Relaxed point defects in NaInGeSe4 (P21)

Each is one defect in a periodic cell, named by the atoms that it adds and removes. Nearby atoms may have rearranged, and its site needn't be the most stable one. Unless it was free, the lattice is the bulk crystal's, which may come from another functional.

Ge in place of one Na atom (Ge13In12Na11Se48, charge +1), relaxed in r2SCAN+rVV10:
84
Lattice="-10.5072 0 6.7806 -1.1073 0 -13.0532 0 -17.3441 0" pbc="T T T"
In -2.593 -5.511 -11.831
Na -1.576 -17.161 -11.029
Se -2.854 -10.508 -11.028
Se -4.467 -5.864 -10.102
Se -0.883 -14.444 -9.364
Se -4.704 -14.764 -9.323
Na -7.222 -3.565 -8.728
Se -2.588 -1.939 -8.497
Na -3.208 -8.107 -8.431
Se -6.959 -11.266 -7.972
Ge -6.447 -15.303 -7.861
In -2.818 -14.18 -7.654
Se -5.861 -7.517 -7.321
Se -2.118 -5.281 -7.103
Se -6.221 -0.192 -7.096
Se -9.565 -5.106 -6.93
Se -3.226 -11.778 -6.717
Ge -3.242 -3.232 -6.606
In -1.515 -0.419 -6.638
Se -10.384 -11.767 -6.529
In -8.684 -0.357 -6.356
Se -5.572 -3.383 -6.286
Ge -10.604 -3.046 -6.344
Ge -5.536 -11.943 -6.235
In -7.315 -9.283 -6.226
Se -6.174 -14.225 -5.673
Se -9.745 -8.653 -5.67
Se -2.068 -8.744 -5.721
Se -2.587 -15.699 -5.644
Se -9.812 -15.522 -5.47
In -5.687 -5.847 -5.428
Ge -1.988 -6.477 -5.025
Ge -9.452 -6.428 -4.928
Se -2.238 -2.146 -4.755
Ge -8.439 -13.485 -4.491
Se -9.619 -1.96 -4.476
Na -4.635 -0.111 -4.423
Na -1.334 -12.105 -4.299
Se -6.28 -10.819 -4.304
Se -3.846 -6.207 -3.641
Se -7.539 -6.039 -3.635
Se -11.18 -6.001 -3.399
Se -0.498 -14.651 -2.941
Se -4.086 -14.701 -2.715
Se -7.72 -15.151 -2.598
Na -2.829 -3.849 -2.209
Na -10.264 -3.6 -1.933
Se -5.431 -1.994 -1.872
Se -2.191 -10.752 -1.719
Na -6.876 -8.606 -1.747
Se -9.423 -10.766 -1.578
Ge -2.189 -15.089 -1.379
Ge -9.65 -15.157 -1.185
In -5.85 -14.301 -0.899
Se -1.734 -6.996 -0.812
Se -1.9 -17.328 -0.661
Se -9.04 -6.969 -0.639
Se -9.551 -0.084 -0.55
Se -5.329 -5.394 -0.483
Se -6.062 -11.88 -0.07
Ge -6.127 -3.224 0.041
In -4.361 -0.458 -0.017
Ge -1.11 -11.776 0.113
In -2.891 -9.02 0.172
Ge -8.412 -11.815 0.264
In -10.111 -9.053 0.325
Se -1.324 -3.092 0.268
Se -8.469 -3.097 0.472
Se -2.098 -13.875 0.673
Se -9.378 -13.931 0.834
Se -5.348 -8.77 0.936
Se -5.753 -15.95 1.002
In -8.794 -5.521 1.422
Ge -5.195 -6.508 1.63
Se -4.963 -2.265 1.852
Na -7.865 -0.379 1.98
Se -9.015 -10.57 2.198
Na -4.447 -12.081 2.518
Se -6.962 -6.133 3.122
Se -10.717 -5.79 3.127
Se -7.201 -14.829 3.854
Na -10.073 -8.508 4.746
Se -8.854 -1.691 4.847
In -9.093 -14.099 5.435

Ge in place of one In atom (Ge13In11Na12Se48, charge +1), relaxed in r2SCAN+rVV10:
84
Lattice="-10.5072 0 6.7806 -1.1073 0 -13.0532 0 -17.3441 0" pbc="T T T"
In -2.552 -5.617 -11.896
Na -1.584 -0.449 -11.292
Se -2.875 -10.588 -11.061
Se -4.453 -5.829 -10.175
Se -4.613 -14.787 -9.161
Se -1.072 -14.543 -9.203
Na -7.114 -3.682 -8.607
Na -3.695 -8.447 -8.54
Se -2.525 -1.926 -8.454
Se -6.328 -10.839 -8.218
Ge -6.452 -15.168 -7.681
Ge -2.835 -14.316 -7.642
Se -5.932 -7.042 -7.334
Se -2.179 -5.261 -7.086
Se -6.248 -0.062 -6.961
Se -9.563 -5.361 -6.947
Se -2.931 -12.059 -6.82
In -1.392 -0.415 -6.651
Se -10.414 -11.888 -6.582
Ge -3.174 -3.169 -6.528
Ge -5.295 -11.856 -6.373
Ge -10.447 -3.233 -6.374
In -7.042 -9.075 -6.338
In -8.733 -0.422 -6.32
Se -5.504 -3.173 -6.124
Se -2.248 -8.798 -5.894
Se -2.621 -15.67 -5.764
Se -6.295 -13.895 -5.682
Se -9.503 -8.821 -5.573
Se -10.074 -15.833 -5.366
In -5.712 -5.622 -5.254
Ge -2.079 -6.559 -5.078
Ge -9.415 -6.551 -4.876
Se -2.124 -2.067 -4.708
Se -5.789 -10.503 -4.497
Se -9.395 -2.252 -4.5
Na -4.7 -0.105 -4.366
Na -1.188 -12.186 -4.261
Na -8.612 -12.12 -4.128
Se -3.839 -6.204 -3.584
Se -7.588 -5.952 -3.529
Se -11.226 -6.244 -3.421
Se -0.483 -14.754 -2.894
Se -4.12 -14.672 -2.77
Se -7.95 -14.668 -2.666
Na -2.932 -3.753 -2.17
Na -10.212 -3.871 -1.99
Se -5.667 -1.886 -1.847
Se -2.243 -10.864 -1.74
Na -6.89 -8.622 -1.707
Se -9.511 -10.797 -1.569
Ge -2.255 -15.157 -1.418
Ge -9.641 -15.054 -1.104
In -5.977 -14.276 -1.021
Se -1.691 -7.118 -0.861
Se -2.069 -0.09 -0.785
Se -9.078 -7.011 -0.701
Se -9.442 -17.329 -0.485
Se -5.363 -5.279 -0.525
Se -6.095 -11.828 -0.116
In -4.51 -0.4 -0.005
Ge -1.142 -11.87 0.089
In -2.914 -9.09 0.144
Ge -6.295 -3.169 0.057
Se -1.186 -3.184 0.242
Ge -8.43 -11.771 0.283
In -10.253 -9.021 0.279
Se -8.635 -3.131 0.461
Se -2.093 -13.979 0.66
Se -9.415 -13.849 0.929
Se -5.352 -8.72 0.907
Se -5.679 -15.744 1.033
In -8.846 -5.578 1.374
Ge -5.188 -6.444 1.557
Se -5.182 -2.164 1.881
Na -7.779 -0.179 2.093
Se -9.054 -10.435 2.152
Na -4.387 -12.357 2.303
Se -6.959 -6.09 3.043
Se -10.724 -6.093 3.062
Se -7.158 -14.716 3.964
Se -8.657 -1.916 4.82
Na -10.04 -8.827 4.91
In -9.117 -14.354 5.629

Ge in place of one In atom (Ge13In11Na12Se48, charge -1), relaxed in r2SCAN+rVV10:
84
Lattice="-10.5072 0 6.7806 -1.1073 0 -13.0532 0 -17.3441 0" pbc="T T T"
In -2.521 -5.488 -11.774
Na -1.474 -0.493 -11.48
Se -2.769 -10.602 -11.038
Se -4.392 -5.914 -10.051
Se -0.995 -15.823 -9.281
Se -4.435 -14.479 -9.195
Na -6.977 -3.792 -8.692
Se -2.642 -1.832 -8.48
Na -3.961 -9.208 -8.126
Se -6.74 -10.896 -7.988
Ge -2.347 -13.856 -7.855
Ge -6.238 -15.048 -7.824
Se -5.874 -7.242 -7.17
Se -6.128 -0.007 -7.23
Se -2.057 -5.05 -6.992
Se -9.423 -5.3 -6.921
In -1.518 -0.047 -6.9
Se -10.332 -11.841 -6.583
Se -3.284 -11.688 -6.541
Ge -3.201 -3.007 -6.49
In -8.581 -0.361 -6.489
Ge -10.332 -3.173 -6.434
Se -5.552 -3.206 -6.186
Ge -5.56 -11.824 -6.148
In -7.295 -9.067 -6.127
Se -2.646 -15.341 -5.881
Se -6.394 -14.002 -5.683
Se -2.293 -8.621 -5.658
Se -10.003 -15.808 -5.599
Se -9.759 -8.658 -5.493
In -5.64 -5.624 -5.224
Ge -1.981 -6.365 -4.993
Ge -9.395 -6.417 -4.8
Se -2.32 -1.715 -4.749
Na -4.663 -16.976 -4.63
Se -9.246 -2.151 -4.599
Na -1.653 -12.517 -4.265
Se -6.37 -10.638 -4.227
Na -8.831 -12.52 -4.099
Se -7.479 -6.099 -3.477
Se -3.732 -5.917 -3.505
Se -11.089 -5.795 -3.32
Se -0.379 -14.795 -2.963
Se -7.803 -15.031 -2.778
Se -3.998 -14.451 -2.797
Na -2.86 -3.34 -2.337
Na -10.323 -3.237 -1.903
Se -5.692 -1.962 -1.827
Se -2.079 -10.735 -1.746
Na -6.914 -8.992 -1.684
Se -9.8 -10.919 -1.647
Ge -2.161 -15.103 -1.463
Ge -9.511 -15.592 -1.286
In -5.956 -14.272 -1.118
Se -2.095 -0.06 -0.88
Se -1.618 -7.008 -0.736
Se -9.036 -7.313 -0.639
Se -5.222 -5.306 -0.423
Se -6.343 -11.867 -0.171
In -4.525 -0.414 -0.053
Se -9.371 -0.305 -0.141
Ge -8.702 -11.986 0.147
Ge -1.06 -11.846 0.078
Ge -6.25 -3.229 0.113
In -2.771 -9.049 0.209
Se -1.083 -3.122 0.165
In -10.418 -9.197 0.331
Se -8.567 -3.368 0.521
Se -9.569 -14.129 0.635
Se -2.046 -13.94 0.617
Se -5.234 -8.791 0.912
Se -5.586 -15.692 0.953
In -8.742 -5.803 1.368
Ge -5.09 -6.526 1.626
Se -5.181 -2.107 1.904
Se -9.383 -10.833 2.115
Na -7.701 -17.241 2.275
Na -4.739 -12.389 2.387
Se -6.884 -6.264 3.097
Se -10.6 -5.994 3.143
Se -6.985 -14.535 3.827
Se -8.538 -1.935 4.714
Na -10.074 -8.717 4.845
In -8.963 -14.242 5.463

In in place of one Se atom (Ge12In13Na12Se47, charge +1), loosely relaxed in r2SCAN+rVV10:
84
Lattice="-10.5072 0 6.7806 -1.1073 0 -13.0532 0 -17.3441 0" pbc="T T T"
In -2.558 -5.585 -11.881
Na -1.892 -16.442 -11.203
Se -2.647 -10.597 -11.067
Se -4.48 -5.791 -10.168
Se -4.7 -14.703 -9.375
Se -0.837 -14.281 -9.381
In -4.195 -0.946 -9.135
Na -7.147 -4.066 -8.533
Na -3.118 -7.697 -8.378
Se -6.892 -11.093 -8.08
Ge -6.434 -15.153 -7.838
In -2.806 -13.977 -7.767
Se -5.84 -7.235 -7.325
Se -2.126 -4.917 -7.112
Se -6.159 -0.071 -7.074
Se -9.6 -5.492 -6.954
Se -3.203 -11.598 -6.832
Ge -3.36 -2.788 -6.819
Se -10.269 -12.015 -6.562
In -8.679 -0.595 -6.474
Ge -10.399 -3.328 -6.376
Ge -5.517 -11.865 -6.339
In -7.177 -9.136 -6.331
Se -5.679 -3.217 -6.165
In -1.336 -17.32 -5.827
Se -6.299 -14.036 -5.739
Se -9.676 -8.908 -5.686
Se -2.161 -8.523 -5.741
Se -2.859 -15.375 -5.634
Se -9.793 -15.917 -5.436
In -5.691 -5.652 -5.335
Ge -2.017 -6.222 -5.113
Ge -9.478 -6.706 -4.894
Se -9.156 -2.4 -4.611
Se -2.514 -1.891 -4.641
Na -1.515 -12.421 -4.351
Se -6.105 -10.613 -4.415
Na -4.882 -17.261 -4.307
Na -8.691 -12.418 -4.035
Se -7.543 -6.301 -3.611
Se -3.802 -6.006 -3.618
Se -11.218 -6.22 -3.389
Se -0.473 -14.833 -2.904
Se -7.803 -14.963 -2.583
Se -4.159 -14.704 -2.611
Na -2.51 -3.742 -2.272
Na -9.344 -4.291 -2.213
Se -5.323 -2.181 -1.898
Se -2.045 -10.85 -1.749
Na -6.862 -8.963 -1.61
Se -9.514 -10.825 -1.467
Ge -2.223 -15.193 -1.393
Ge -9.66 -15.119 -1.189
Se -1.721 -7.062 -0.862
In -5.989 -14.426 -0.798
Se -1.93 -0.092 -0.687
Se -8.961 -7.102 -0.604
Se -5.3 -5.568 -0.504
Se -9.811 -0.085 -0.548
In -4.372 -0.575 -0.05
Ge -6.037 -3.389 0.017
Se -6.155 -11.984 0.072
Ge -0.975 -11.889 0.076
In -2.747 -9.142 0.149
Se -1.106 -3.157 0.314
Ge -8.504 -11.871 0.387
In -10.234 -9.052 0.404
Se -8.379 -3.172 0.372
Se -2.101 -13.936 0.638
Se -9.451 -14.009 0.9
Se -5.194 -8.921 0.995
Se -5.748 -16.12 1.069
In -8.777 -5.555 1.395
Ge -5.162 -6.641 1.619
Se -4.87 -2.387 1.866
Na -7.815 -0.587 1.95
Se -9.225 -10.622 2.269
Na -4.323 -11.895 2.532
Se -6.989 -6.359 3.065
Se -10.714 -5.646 3.08
Se -7.198 -14.844 3.851
Na -9.909 -8.334 4.726
Se -8.641 -2.086 4.728
In -9.054 -14.434 5.576

In in place of one Se atom (Ge12In13Na12Se47, charge +3), loosely relaxed in r2SCAN+rVV10:
84
Lattice="-10.5072 0 6.7806 -1.1073 0 -13.0532 0 -17.3441 0" pbc="T T T"
In -2.497 -5.664 -11.744
Na -1.825 -16.617 -11.322
Se -2.728 -10.596 -11.082
Se -4.334 -6.013 -9.973
Se -4.625 -14.858 -9.422
Se -0.83 -14.425 -9.441
Na -7.406 -3.676 -8.751
In -4.274 -1.236 -8.703
Na -3.804 -8.958 -8.577
Se -6.444 -10.854 -8.196
Ge -6.441 -15.087 -7.942
In -2.756 -14.12 -7.78
Se -5.849 -7.243 -7.273
Se -6.346 -17.331 -7.106
Se -1.858 -4.722 -7.138
Se -2.997 -11.742 -6.776
Se -9.508 -5.398 -6.803
Se -10.334 -11.871 -6.67
In -8.855 -0.464 -6.502
Ge -5.338 -11.826 -6.365
In -7.156 -9.161 -6.252
Se -5.466 -3.062 -6.306
Ge -10.406 -3.267 -6.214
In -1.293 -0.18 -6.083
Se -2.281 -8.536 -5.955
Se -6.275 -13.956 -5.859
Se -2.921 -15.711 -5.784
Se -9.848 -15.696 -5.567
Ge -3.252 -3.57 -5.605
Se -9.603 -8.875 -5.5
In -6.035 -5.523 -5.501
Ge -1.791 -6.341 -5.34
Ge -9.418 -6.65 -4.756
Se -9.12 -2.21 -4.546
Se -5.98 -10.636 -4.421
Na -5.151 -16.999 -4.28
Na -1.501 -12.368 -4.258
Se -2.282 -1.845 -4.346
Na -8.718 -12.481 -4.162
Se -3.666 -5.404 -4.063
Se -7.452 -6.145 -3.485
Se -11.139 -6.222 -3.26
Se -0.445 -14.837 -3.033
Se -7.755 -15.031 -2.761
Se -4.041 -14.47 -2.791
Na -9.24 -4.134 -2.168
Se -2.158 -10.786 -1.753
Se -5.419 -2.098 -1.76
Na -2.678 -3.823 -1.716
Se -9.732 -10.929 -1.571
Na -6.916 -9.124 -1.554
Ge -2.193 -15.134 -1.5
Ge -9.59 -15.231 -1.322
In -5.948 -14.271 -1.067
Se -1.69 -7.018 -0.825
Se -1.976 -0.06 -0.816
Se -8.931 -7.174 -0.622
Se -9.676 -0.207 -0.65
Se -5.144 -5.372 -0.32
Se -6.293 -11.869 -0.129
Ge -1.045 -11.841 0.038
In -4.392 -0.411 -0.032
In -2.817 -9.077 0.174
Ge -6.077 -3.269 0.197
Ge -8.641 -11.938 0.258
In -10.306 -9.123 0.286
Se -2.048 -13.946 0.573
Se -8.407 -3.221 0.567
Se -1.088 -3.154 0.626
Se -9.424 -14.137 0.776
Se -5.673 -15.817 0.924
Se -5.244 -8.841 1.017
In -8.642 -5.701 1.419
Ge -5.059 -6.597 1.742
Se -5.018 -2.085 2.021
Na -7.802 -0.1 1.963
Se -9.329 -10.692 2.155
Na -4.509 -12.355 2.266
Se -10.641 -5.992 3.041
Se -6.879 -6.264 3.181
Se -7.13 -14.586 3.71
Se -8.846 -2.058 4.816
Na -10.07 -8.8 4.907
In -9.047 -14.271 5.402

In in place of one Se atom (Ge12In13Na12Se47, charge +2, atomic moments summing to 0.6 μB), loosely relaxed in r2SCAN+rVV10:
84
Lattice="-10.5072 0 6.7806 -1.1073 0 -13.0532 0 -17.3441 0" pbc="T T T"
In -2.494 -5.626 -11.785
Na -1.794 -16.467 -11.201
Se -2.687 -10.513 -11.033
Se -4.332 -6.12 -10.055
Se -0.91 -14.211 -9.476
Se -4.633 -14.874 -9.316
Na -7.295 -3.592 -8.934
In -4.314 -0.747 -8.945
Na -3.776 -8.997 -8.508
Se -6.553 -10.904 -8.106
Ge -6.463 -15.063 -7.83
In -2.753 -14.076 -7.674
Se -5.844 -7.296 -7.287
Se -1.906 -4.761 -7.19
Se -6.274 -17.31 -7.023
In -1.995 -0.381 -6.954
Se -9.476 -5.467 -6.867
Se -3.061 -11.669 -6.747
Se -10.295 -11.897 -6.492
In -8.802 -0.525 -6.467
Se -5.523 -3.106 -6.427
Ge -5.387 -11.826 -6.286
Ge -10.343 -3.319 -6.301
In -7.183 -9.146 -6.201
Se -2.224 -8.535 -5.883
Se -2.545 -15.571 -5.655
Se -6.246 -13.969 -5.732
Ge -3.322 -3.563 -5.683
In -6.073 -5.509 -5.569
Se -9.775 -15.766 -5.481
Se -9.634 -8.879 -5.465
Ge -1.801 -6.301 -5.345
Ge -9.424 -6.64 -4.772
Se -9.015 -2.356 -4.611
Se -2.317 -1.757 -4.647
Se -6.004 -10.605 -4.354
Na -4.76 -17.037 -4.338
Na -1.509 -12.362 -4.246
Se -3.693 -5.387 -4.096
Na -8.659 -12.42 -4.007
Se -7.445 -6.162 -3.523
Se -11.133 -6.161 -3.284
Se -0.46 -14.754 -2.884
Se -7.806 -14.984 -2.687
Se -4.117 -14.594 -2.633
Na -9.243 -4.102 -2.131
Na -2.595 -3.732 -1.871
Se -5.275 -2.146 -1.805
Se -2.06 -10.785 -1.707
Se -9.62 -10.91 -1.486
Na -6.92 -9.207 -1.502
Ge -9.745 -15.225 -1.394
Ge -2.214 -15.124 -1.377
Se -9.995 -0.207 -1.012
In -6.03 -14.473 -0.878
Se -1.679 -7.011 -0.856
Se -1.934 -0.018 -0.655
Se -8.908 -7.163 -0.595
Se -5.2 -5.532 -0.435
Se -6.264 -12.032 0.018
Ge -1.013 -11.824 0.13
Ge -5.919 -3.349 0.147
In -4.356 -0.518 0.051
In -2.786 -9.055 0.179
Ge -8.614 -12.02 0.344
In -10.241 -9.112 0.372
Se -1.022 -3.15 0.529
Se -8.259 -3.138 0.554
Se -2.102 -13.884 0.671
Se -9.569 -14.181 0.769
Se -5.235 -8.932 1.003
Se -5.854 -16.104 1.07
In -8.637 -5.598 1.396
Na -8.532 -17.191 1.576
Ge -5.083 -6.662 1.671
Se -4.513 -2.405 1.932
Se -9.327 -10.751 2.227
Na -4.496 -12.278 2.398
Se -10.642 -5.878 3.02
Se -6.87 -6.255 3.137
Se -7.136 -14.51 3.832
Se -8.745 -2.059 4.772
Na -10.023 -8.725 4.922
In -9.047 -14.275 5.543

In in place of one Ge atom (Ge11In13Na12Se48, charge -1), relaxed in r2SCAN+rVV10:
84
Lattice="-10.5072 0 6.7806 -1.1073 0 -13.0532 0 -17.3441 0" pbc="T T T"
In -2.612 -5.549 -11.868
Na -1.398 -0.201 -11.198
Se -2.902 -10.581 -11.054
Se -4.413 -6.142 -10.121
Se -0.918 -14.696 -9.37
Se -4.67 -14.727 -9.343
Na -7.285 -3.564 -8.599
Se -2.445 -1.914 -8.45
Na -3.773 -8.85 -8.339
Se -6.436 -10.813 -8.135
Ge -6.433 -15.126 -7.857
In -2.785 -14.285 -7.648
Se -5.872 -7.146 -7.231
Se -6.22 -0.028 -7.155
Se -2.137 -5.286 -7.101
Se -9.493 -5.443 -7.001
Se -2.997 -11.84 -6.732
Se -10.421 -11.806 -6.591
Ge -3.104 -3.185 -6.552
In -1.334 -0.414 -6.595
In -8.702 -0.408 -6.467
In -10.604 -3.171 -6.439
Ge -5.339 -11.846 -6.322
In -7.125 -9.077 -6.199
Se -5.454 -3.163 -6.203
Se -6.289 -13.947 -5.777
Se -2.218 -8.747 -5.721
Se -2.574 -15.779 -5.618
Se -9.882 -15.709 -5.488
Se -9.558 -8.797 -5.396
In -5.695 -5.578 -5.25
Ge -2.03 -6.479 -5.034
Ge -9.409 -6.471 -4.889
Se -2.052 -2.16 -4.703
Se -9.356 -2.007 -4.484
Na -4.71 -0.114 -4.542
Se -5.963 -10.606 -4.388
Na -1.354 -12.283 -4.255
Na -8.732 -12.362 -4.134
Se -3.805 -6.089 -3.565
Se -7.558 -5.944 -3.52
Se -11.185 -6.021 -3.428
Se -0.449 -14.749 -2.911
Se -4.072 -14.645 -2.758
Se -7.807 -14.792 -2.707
Na -2.953 -3.646 -2.154
Na -10.162 -3.572 -2.122
Na -6.955 -8.73 -1.793
Se -5.603 -1.927 -1.841
Se -2.233 -10.81 -1.74
Se -9.555 -10.825 -1.565
Ge -2.206 -15.148 -1.42
Ge -9.572 -15.179 -1.226
In -5.929 -14.321 -1.006
Se -1.67 -7.108 -0.82
Se -9.069 -7.099 -0.657
Se -2.004 -0.06 -0.724
Se -5.317 -5.323 -0.493
Se -9.372 -0.073 -0.472
Se -6.148 -11.878 -0.113
In -4.45 -0.448 0.014
Ge -1.147 -11.838 0.08
Ge -6.244 -3.203 0.063
In -2.925 -9.058 0.168
Ge -8.49 -11.861 0.268
In -10.267 -9.083 0.345
Se -1.516 -3.128 0.332
Se -8.589 -3.188 0.425
Se -2.081 -13.947 0.644
Se -9.461 -13.953 0.827
Se -5.405 -8.771 0.827
Se -5.717 -15.838 1.005
In -8.81 -5.607 1.377
Ge -5.177 -6.524 1.57
Se -5.144 -2.209 1.892
Se -9.13 -10.592 2.179
Na -7.827 -0.186 2.225
Na -4.512 -12.295 2.361
Se -6.921 -6.104 3.061
Se -10.681 -5.989 3.103
Se -7.156 -14.56 3.834
Se -8.611 -1.746 4.597
Na -9.954 -8.683 5.013
In -9.06 -14.246 5.539
